Relaxed crystal structures

AcAg2Bi2 (P4/nmm), relaxed in r2SCAN+rVV10:
{"group": "P4/nmm", "origin": 2, "cell": {"a": 4.962, "c": 11.376}, "sites": [["Ac", "2c", 0.25, 0.25, 0.2484], ["Ag", "2a", 0.75, 0.25, 0], ["Ag", "2c", 0.25, 0.25, 0.6297], ["Bi", "2b", 0.75, 0.25, 0.5], ["Bi", "2c", 0.25, 0.25, 0.8678]]}

AgBi (P63/mmc), relaxed in r2SCAN+rVV10:
{"group": "P6_3/mmc", "cell": {"a": 4.557, "c": 5.592}, "sites": [["Ag", "2a", 0, 0, 0], ["Bi", "2c", "1/3", "2/3", 0.25]]}
